Relaxed surfaces of FePd8 (Immm)

Miller indices refer to the conventional cell with roughly a = 2.7 Å, b = 8.2 Å, c = 11.7 Å. A slab's termination, or an adsorbate's site, needn't be the most stable one. Unless it was free, the lattice is the bulk crystal's, which may come from another functional.

A (011) slab (2 Fe and 16 Pd atoms, net moment 12.5 μB), relaxed in r2SCAN:
18
Lattice="2.7641 0 0 1.3821 7.1149 0 0 0 25.4832" pbc="T T F"
Pd 1.382 3.905 7.132
Pd 2.764 1.584 7.222
Pd 2.764 6.292 7.183
Pd 2.764 0.019 9.415
Fe 1.382 2.32 9.356
Pd 2.764 4.609 9.371
Pd 1.382 0.726 11.613
Pd 2.764 3.052 11.556
Pd 1.382 5.442 11.614
Pd 2.764 1.497 13.869
Pd 1.382 3.886 13.927
Pd 2.764 6.212 13.87
Pd 1.382 2.33 16.112
Fe 2.764 4.618 16.127
Pd 1.382 6.919 16.069
Pd 1.382 0.647 18.3
Pd 1.382 5.354 18.261
Pd 2.764 3.033 18.352

A (103) slab (5 Fe and 40 Pd atoms, net moment 30.5 μB), relaxed in r2SCAN:
45
Lattice="8.2349 0 0 -4.0858 7.1498 0 0 0 23.3397" pbc="T T F"
Pd -1.409 3.96 7.149
Pd 0.012 6.408 7.149
Pd -0.068 1.61 7.191
Pd 2.786 1.617 7.19
Pd 4.128 3.929 7.19
Pd 1.361 3.989 7.19
Pd -2.755 6.378 7.181
Pd 2.717 6.41 7.191
Fe 5.446 1.618 7.353
Fe 4.092 2.404 9.344
Pd 8.172 0.037 9.442
Pd 2.698 0.054 9.41
Pd 5.409 0.069 9.413
Pd 6.773 2.419 9.413
Pd -0.027 4.794 9.428
Pd 5.441 4.781 9.41
Pd 1.397 2.42 9.471
Pd 2.742 4.736 9.471
Pd 4.002 0.907 11.62
Pd 5.347 3.225 11.62
Pd 1.295 0.864 11.67
Pd 6.768 0.851 11.684
Pd -0.011 3.236 11.72
Fe 2.668 3.23 11.67
Pd -1.432 5.61 11.655
Pd 1.334 5.554 11.72
Pd 4.041 5.597 11.67
Pd -0.105 1.68 13.929
Pd 2.594 1.725 13.869
Pd 5.363 1.667 13.911
Pd -1.437 4.042 13.927
Pd 3.939 4.041 13.869
Pd -2.836 6.424 13.898
Pd -0.073 6.392 13.927
Pd 2.638 6.407 13.929
Fe 1.244 4.057 13.996
Fe -0.11 4.843 15.987
Pd 2.619 0.051 16.148
Pd 1.208 2.532 16.149
Pd 3.975 2.472 16.15
Pd 2.55 4.844 16.149
Pd 5.404 4.851 16.148
Pd 5.324 0.053 16.191
Pd 8.091 0.083 16.159
Pd 6.745 2.501 16.191

A (130) slab (6 Fe and 48 Pd atoms, net moment 36.1 μB), relaxed in r2SCAN:
54
Lattice="8.2349 0 0 0.0893 8.2344 0 0 0 24.0847" pbc="T T F"
Pd 2.747 2.717 7.171
Pd 8.232 2.744 7.193
Pd 5.437 2.959 7.191
Pd 3.017 5.405 7.191
Pd 8.192 5.483 7.163
Pd 5.572 8.132 7.163
Pd 2.833 8.201 7.193
Pd 8.321 8.231 7.173
Fe 5.605 5.545 7.385
Pd 1.384 1.369 9.119
Pd 4.104 1.411 9.109
Pd 6.842 1.385 9.097
Pd 1.455 4.089 9.109
Pd 6.845 4.13 9.133
Pd 1.46 6.826 9.097
Pd 4.204 6.799 9.133
Pd 6.939 6.864 9.13
Fe 4.115 4.071 9.159
Fe 2.755 2.725 11.025
Pd 5.437 2.744 11.041
Pd 2.803 5.407 11.041
Pd 0.004 0.004 11.085
Pd 5.469 0.004 11.075
Pd 2.699 0.054 11.086
Pd 0.084 2.699 11.086
Pd 0.063 5.469 11.075
Pd 5.522 5.462 11.069
Pd 6.921 1.335 13.043
Pd 4.039 1.38 12.998
Pd 1.424 4.024 12.998
Pd 4.119 4.074 13
Pd 6.889 4.074 13.01
Pd 4.149 6.844 13.01
Pd 1.41 6.906 13.043
Pd 6.925 6.851 13.016
Fe 1.368 1.353 13.06
Fe 0.008 0.008 14.925
Pd 2.739 2.71 14.966
Pd 5.516 2.693 14.988
Pd 8.254 2.668 14.975
Pd 5.508 5.449 14.955
Pd 2.753 5.487 14.988
Pd 8.243 5.513 14.952
Pd 2.757 8.224 14.975
Pd 5.603 8.182 14.952
Fe 6.842 6.768 16.7
Pd 6.921 1.12 16.894
Pd 4.126 1.334 16.891
Pd 1.376 1.361 16.913
Pd 1.379 4.112 16.891
Pd 4.126 4.082 16.912
Pd 6.876 4.181 16.922
Pd 4.255 6.83 16.922
Pd 1.195 6.908 16.894

A (001) slab (2 Fe and 16 Pd atoms, net moment 12.1 μB), relaxed in r2SCAN:
18
Lattice="2.7641 0 0 0 8.2664 0 0 0 23.951" pbc="T T F"
Pd 0 0 7.191
Pd 0 2.808 7.248
Pd 0 5.458 7.248
Pd 1.382 1.401 9.086
Fe 1.382 4.133 9.069
Pd 1.382 6.865 9.086
Pd 0 2.789 10.948
Pd 0 5.478 10.948
Pd 0 0 11.027
Pd 1.382 4.133 12.924
Pd 1.382 1.344 13.003
Pd 1.382 6.922 13.003
Fe 0 0 14.882
Pd 0 2.732 14.865
Pd 0 5.534 14.865
Pd 1.382 1.325 16.703
Pd 1.382 6.942 16.703
Pd 1.382 4.133 16.76

A (112) slab (5 Fe and 40 Pd atoms, net moment 30.7 μB), relaxed in r2SCAN:
45
Lattice="7.2479 0 0 3.0609 7.6448 0 0 0 25.4549" pbc="T T F"
Pd 6.841 4.614 7.241
Pd 5.86 2.112 7.272
Pd 7.831 7.199 7.258
Pd 0.087 0.021 7.992
Pd 2.093 5.036 8.016
Fe 1.055 2.591 8.153
Pd 2.626 0.476 8.63
Pd 3.615 2.971 8.666
Pd 4.675 5.529 8.681
Pd 5.214 0.881 9.59
Pd 6.277 3.436 9.598
Pd 7.265 5.961 9.577
Pd 0.595 1.337 10.333
Fe 1.589 3.841 10.298
Pd 2.574 6.346 10.397
Pd 3.138 1.764 11.089
Pd 4.097 4.283 11.13
Pd 5.181 6.829 11.111
Pd 6.83 4.727 11.936
Pd 5.746 2.17 11.961
Pd 7.792 7.252 11.951
Pd 1.121 2.661 12.677
Fe 2.108 5.152 12.727
Pd 0.034 -0.001 12.777
Pd 2.658 0.49 13.494
Pd 3.672 3.053 13.503
Pd 4.634 5.578 13.518
Pd 6.283 3.476 14.343
Pd 7.368 6.021 14.325
Pd 5.266 0.896 14.366
Pd 0.561 1.322 15.122
Pd 1.643 3.959 15.058
Fe 2.628 6.464 15.157
Pd 3.19 1.779 15.865
Pd 4.199 4.343 15.878
Pd 5.188 6.869 15.857
Pd 5.777 2.184 16.825
Pd 6.79 4.776 16.774
Pd 7.849 7.333 16.789
Fe 0.101 0.069 17.302
Pd 2.124 5.269 17.438
Pd 1.068 2.639 17.463
Pd 2.544 0.548 18.182
Pd 3.633 3.106 18.197
Pd 4.624 5.691 18.214

A (114) slab (6 Fe and 48 Pd atoms, net moment 37.4 μB), relaxed in r2SCAN:
54
Lattice="8.2349 0 0 -2.7573 8.2687 0 0 0 25.2826" pbc="T T F"
Pd 2.812 6.333 7.203
Pd 0.029 6.359 7.23
Pd 5.489 6.318 7.269
Pd 1.452 4.123 7.821
Pd 6.839 4.119 7.815
Fe 4.163 4.187 7.985
Pd 0.058 1.875 8.421
Pd 2.819 1.905 8.42
Pd 5.508 1.897 8.381
Pd 1.412 7.871 9.034
Pd 4.165 7.875 9.011
Pd -1.346 7.823 9.087
Fe 5.538 5.52 9.697
Pd 2.856 5.563 9.747
Pd -0.012 5.572 9.791
Pd 1.453 3.257 10.399
Pd 4.213 3.273 10.367
Pd 6.926 3.262 10.369
Pd 0.094 0.934 11.001
Pd 5.564 0.942 11.014
Pd 2.795 0.897 11.076
Fe -1.303 6.932 11.635
Pd 4.267 6.935 11.623
Pd 1.392 6.96 11.727
Pd 0.093 4.667 12.316
Pd 2.858 4.661 12.33
Pd 5.62 4.696 12.262
Pd 1.504 2.334 12.966
Pd 4.211 2.304 13.021
Pd 6.973 2.339 12.952
Pd 0.204 0.041 13.556
Fe 2.899 0.069 13.648
Pd 5.564 0.066 13.66
Pd -1.198 6.103 14.207
Pd 1.502 6.067 14.281
Pd 4.268 6.058 14.268
Pd 0.144 3.744 14.883
Pd 2.905 3.738 14.913
Pd 5.619 3.727 14.916
Pd 1.608 1.428 15.491
Pd 6.976 1.438 15.536
Fe 4.293 1.48 15.586
Pd 0.185 7.447 16.195
Pd 5.662 7.398 16.248
Pd 2.909 7.394 16.271
Pd -1.222 5.096 16.862
Pd 1.538 5.125 16.862
Pd 4.323 5.103 16.902
Fe 5.668 2.814 17.298
Pd 0.144 2.877 17.462
Pd 2.993 2.881 17.467
Pd 4.342 0.682 18.013
Pd 1.568 0.641 18.052
Pd 7.02 0.667 18.079

A (141) slab (7 Fe and 56 Pd atoms, net moment 43.1 μB), relaxed in r2SCAN:
63
Lattice="8.2349 0 0 -1.4811 9.8072 0 0 0 25.2007" pbc="T T F"
Pd 1.283 4.377 7.243
Pd 4.033 4.409 7.23
Pd 6.718 4.14 7.271
Pd 1.271 1.716 7.719
Pd 4.324 1.798 7.737
Fe 6.927 1.689 7.937
Pd -0.091 8.856 8.226
Pd 5.393 8.963 8.209
Pd 2.664 8.898 8.252
Pd -0.104 6.163 8.716
Pd 2.669 6.211 8.694
Pd 5.394 6.16 8.734
Pd -0.087 3.446 9.386
Pd 2.744 3.495 9.358
Fe 5.4 3.529 9.401
Pd 0.009 0.758 9.914
Pd 2.765 0.786 9.873
Pd 5.512 0.823 9.908
Pd 4.007 7.832 10.423
Pd 1.294 7.885 10.399
Pd 6.771 7.869 10.398
Fe 4.071 5.22 10.869
Pd 6.733 5.201 10.927
Pd 1.391 5.265 10.949
Pd 1.37 2.525 11.522
Pd 6.822 2.534 11.519
Pd 4.106 2.574 11.484
Pd 2.607 9.545 12.111
Pd -0.084 9.606 12.089
Pd 5.376 9.607 12.083
Fe 2.668 6.95 12.6
Pd 5.337 6.922 12.581
Pd -0.001 6.978 12.62
Pd -0.04 4.293 13.118
Pd 5.42 4.294 13.112
Pd 2.729 4.355 13.09
Pd 2.711 1.518 13.717
Pd -0.005 1.559 13.681
Pd 5.447 1.568 13.678
Pd 3.945 8.635 14.251
Fe 1.265 8.68 14.332
Pd 6.838 8.699 14.274
Pd 4.042 6.015 14.802
Pd 6.8 6.031 14.802
Pd 1.329 6.067 14.778
Pd 1.305 3.269 15.293
Pd 4.052 3.306 15.327
Pd 6.808 3.334 15.287
Fe 1.417 0.564 15.8
Pd 4.073 0.598 15.843
Pd 6.904 0.646 15.814
Pd -0.058 7.74 16.467
Pd 2.667 7.689 16.507
Pd 5.44 7.736 16.485
Pd 2.672 5.002 16.949
Pd -0.057 4.937 16.992
Pd 5.427 5.044 16.975
Fe -0.11 2.404 17.264
Pd 2.493 2.295 17.464
Pd 5.546 2.376 17.482
Pd -1.382 9.76 17.93
Pd 1.303 9.49 17.971
Pd 4.053 9.523 17.958

A (121) slab (5 Fe and 40 Pd atoms, net moment 30.7 μB), relaxed in r2SCAN with the first 15 atoms held:
45
Lattice="7.2479 0 0 1.4797 8.1008 0 0 0 24.8292" pbc="T T F"
Pd 5.729 0.376 10.868
Fe 6.194 3.022 10.898
Pd 6.658 5.668 10.928
Pd 3.116 0.831 11.648
Pd 3.669 3.539 11.656
Pd 4.107 6.213 11.661
Pd 0.505 1.342 12.389
Pd 0.944 4.016 12.394
Pd 1.496 6.724 12.402
Pd 5.202 1.887 13.122
Fe 5.667 4.533 13.152
Pd 6.131 7.179 13.182
Pd 2.589 2.342 13.901
Pd 3.142 5.05 13.91
Pd 3.58 7.724 13.915
Pd 5.212 3.152 7.222
Pd 4.695 0.515 7.261
Pd 5.666 5.882 7.255
Pd 1.952 1.034 7.921
Pd 2.602 3.693 7.936
Pd 3.084 6.403 7.905
Fe 6.721 1.473 8.635
Pd 7.236 4.106 8.629
Pd 7.769 6.93 8.59
Pd 4.182 2.026 9.435
Pd 4.66 4.688 9.432
Pd 5.121 7.418 9.429
Pd 2.011 5.208 10.143
Pd 2.495 7.925 10.127
Pd 1.457 2.502 10.154
Pd 6.749 0.129 14.658
Pd 7.25 2.851 14.651
Pd 7.677 5.52 14.651
Pd 4.69 3.406 15.346
Pd 4.137 0.632 15.365
Fe 5.137 6.045 15.385
Pd 1.518 1.144 16.239
Pd 2.054 3.86 16.205
Pd 2.5 6.569 16.209
Pd 6.208 1.645 16.871
Pd 6.72 4.351 16.886
Pd 7.042 7.039 16.9
Fe 4.583 7.536 17.294
Pd 4.2 4.975 17.523
Pd 3.653 2.088 17.565

A (035) slab (6 Fe and 48 Pd atoms, net moment 37.1 μB), relaxed in r2SCAN:
54
Lattice="2.7641 0 0 1.3821 26.9988 0 0 0 27.7395" pbc="T T F"
Pd 2.764 0.569 7.302
Pd 1.382 2.835 7.69
Pd 2.764 5.082 8.314
Pd 1.382 25.427 8.87
Pd 1.382 7.368 8.963
Fe 1.382 0.618 9.484
Pd 2.764 9.626 9.468
Pd 2.764 2.837 10.026
Pd 1.382 11.896 10.153
Pd 1.382 23.198 10.557
Pd 1.382 5.268 10.68
Pd 2.764 14.177 10.816
Fe 2.764 7.501 11.207
Pd 2.764 25.485 11.175
Pd 1.382 16.43 11.252
Pd 2.764 0.751 11.752
Pd 1.382 9.706 11.812
Pd 2.764 18.717 11.8
Pd 1.382 21.025 12.307
Pd 1.382 3.052 12.392
Pd 2.764 12.123 12.537
Pd 2.764 23.287 12.902
Pd 2.764 5.37 12.981
Fe 1.382 14.359 13.094
Pd 1.382 7.635 13.507
Pd 1.382 25.637 13.549
Pd 2.764 16.558 13.585
Pd 1.382 0.944 14.232
Pd 2.764 9.941 14.191
Pd 1.382 19.02 14.155
Fe 2.764 21.219 14.646
Pd 2.764 3.209 14.758
Pd 1.382 12.291 14.838
Pd 1.382 23.455 15.203
Pd 1.382 5.527 15.348
Pd 2.764 14.553 15.432
Pd 1.382 16.861 15.94
Pd 2.764 25.872 15.927
Pd 2.764 7.829 15.988
Fe 2.764 1.078 16.533
Pd 2.764 19.148 16.487
Pd 1.382 10.093 16.565
Pd 1.382 21.401 16.923
Pd 1.382 3.311 17.059
Pd 2.764 12.38 17.183
Pd 2.764 23.682 17.586
Pd 2.764 5.742 17.713
Fe 1.382 7.961 18.256
Pd 1.382 25.952 18.272
Pd 1.382 1.211 18.776
Pd 2.764 10.151 18.869
Pd 2.764 3.498 19.426
Pd 1.382 5.744 20.05
Pd 2.764 8.01 20.437

A (021) slab (6 Fe and 48 Pd atoms, net moment 37.1 μB), relaxed in r2SCAN:
54
Lattice="2.7641 0 0 0 24.5957 0 0 0 29.1628" pbc="T T F"
Pd 0 22.598 7.279
Pd 1.382 20.379 7.883
Pd 0 18.11 8.488
Pd 1.382 15.824 9.091
Pd 1.382 23.983 9.117
Fe 0 21.766 9.732
Pd 0 13.627 9.808
Pd 1.382 11.326 10.424
Pd 1.382 19.557 10.418
Pd 0 0.826 10.967
Pd 0 9.048 11.019
Pd 0 17.131 11.049
Pd 1.382 23.113 11.636
Fe 1.382 14.931 11.662
Pd 1.382 6.873 11.767
Pd 0 4.59 12.322
Pd 0 12.728 12.346
Pd 0 20.893 12.311
Pd 1.382 2.284 12.804
Pd 1.382 10.29 13.008
Pd 1.382 18.58 12.971
Pd 0 0.06 13.623
Fe 0 8.104 13.641
Pd 0 16.262 13.57
Pd 1.382 14.035 14.247
Pd 1.382 22.299 14.248
Pd 1.382 5.952 14.326
Pd 0 3.466 14.837
Pd 0 11.714 14.915
Pd 0 19.978 14.916
Fe 1.382 1.313 15.522
Pd 1.382 9.357 15.54
Pd 1.382 17.752 15.593
Pd 0 15.433 16.192
Pd 0 23.723 16.155
Pd 0 7.134 16.359
Pd 1.382 4.828 16.84
Pd 1.382 21.285 16.816
Pd 1.382 13.12 16.851
Pd 0 2.544 17.396
Pd 0 10.9 17.527
Fe 0 19.082 17.501
Pd 1.382 0.369 18.144
Pd 1.382 16.882 18.114
Pd 1.382 8.592 18.196
Pd 0 14.456 18.744
Pd 0 22.687 18.739
Fe 1.382 12.247 19.431
Pd 1.382 20.386 19.355
Pd 0 10.03 20.046
Pd 0 18.19 20.072
Pd 1.382 15.903 20.674
Pd 0 13.634 21.28
Pd 1.382 11.415 21.884

A (121) slab (5 Fe and 40 Pd atoms, net moment 31 μB), relaxed in r2SCAN:
45
Lattice="7.2479 0 0 1.4797 8.1008 0 0 0 24.8204" pbc="T T F"
Pd 1.912 1.046 7.248
Pd 2.556 3.697 7.261
Pd 3.007 6.408 7.25
Pd 7.187 4.044 7.948
Pd 7.714 7.007 7.926
Fe 6.778 1.491 8.135
Pd 4.287 2 8.533
Pd 4.672 4.688 8.568
Pd 5.133 7.421 8.599
Pd 1.525 2.513 9.473
Pd 2.009 5.208 9.45
Pd 2.509 7.916 9.459
Fe 6.205 3 10.128
Pd 5.683 0.355 10.16
Pd 6.639 5.655 10.152
Pd 3.129 0.832 10.901
Pd 3.712 3.54 10.869
Pd 4.12 6.2 10.896
Pd 0.498 1.337 11.665
Pd 0.925 4.022 11.672
Pd 1.483 6.707 11.686
Pd 5.21 1.905 12.379
Fe 5.667 4.533 12.41
Pd 6.123 7.161 12.441
Pd 2.602 2.359 13.134
Pd 3.16 5.044 13.148
Pd 3.587 7.729 13.156
Pd 6.725 0.133 13.92
Pd 7.214 2.866 13.924
Pd 7.622 5.526 13.951
Pd 4.171 0.61 14.66
Pd 4.694 3.411 14.668
Fe 5.129 6.066 14.693
Pd 2.561 6.553 15.347
Pd 1.577 1.15 15.362
Pd 2.077 3.859 15.37
Pd 6.2 1.645 16.221
Pd 6.661 4.378 16.253
Pd 7.046 7.066 16.287
Fe 4.555 7.575 16.685
Pd 3.619 2.059 16.895
Pd 4.147 5.022 16.872
Pd 1.079 2.659 17.57
Pd 1.529 5.369 17.56
Pd 2.173 8.02 17.572

A (105) slab (6 Fe and 48 Pd atoms, net moment 37.6 μB), relaxed in r2SCAN:
54
Lattice="8.2664 0 0 -4.1332 9.0161 0 0 0 24.3554" pbc="T T F"
Pd 4.133 6.451 7.248
Pd -1.321 6.38 7.291
Pd 1.321 6.38 7.291
Pd 2.727 4.176 7.739
Pd 5.54 4.176 7.739
Fe 0 4.212 7.943
Pd 1.353 1.961 8.326
Pd 6.914 1.961 8.326
Pd 4.133 1.917 8.353
Pd -1.342 8.618 8.895
Pd 1.342 8.618 8.895
Pd 4.133 8.67 8.857
Pd -2.735 6.364 9.543
Fe 0 6.389 9.548
Pd 2.735 6.364 9.543
Pd 4.133 4.04 10.123
Pd -1.357 4.091 10.093
Pd 1.357 4.091 10.093
Pd 0 1.752 10.704
Pd 2.793 1.696 10.758
Pd 5.473 1.696 10.758
Fe 0 8.462 11.228
Pd -2.731 8.48 11.275
Pd 2.731 8.48 11.275
Pd -1.343 6.219 11.842
Pd 1.343 6.219 11.842
Pd 4.133 6.173 11.88
Pd 2.791 3.832 12.514
Pd 5.476 3.832 12.514
Pd 0 3.878 12.476
Pd 1.402 1.57 13.081
Fe 4.133 1.589 13.128
Pd 6.865 1.57 13.081
Pd -1.34 8.355 13.598
Pd 1.34 8.355 13.598
Pd 4.133 8.298 13.651
Pd 0 6.01 14.232
Pd 2.776 5.96 14.263
Pd 5.49 5.96 14.263
Pd -1.398 3.686 14.813
Pd 1.398 3.686 14.813
Fe 4.133 3.661 14.807
Pd 0 1.381 15.498
Pd 2.791 1.432 15.46
Pd 5.476 1.432 15.46
Pd -2.781 8.09 16.03
Pd 0 8.133 16.002
Pd 2.781 8.09 16.03
Fe 4.133 5.838 16.413
Pd -1.407 5.874 16.616
Pd 1.407 5.874 16.616
Pd 0 3.6 17.107
Pd 2.812 3.671 17.064
Pd 5.454 3.671 17.064
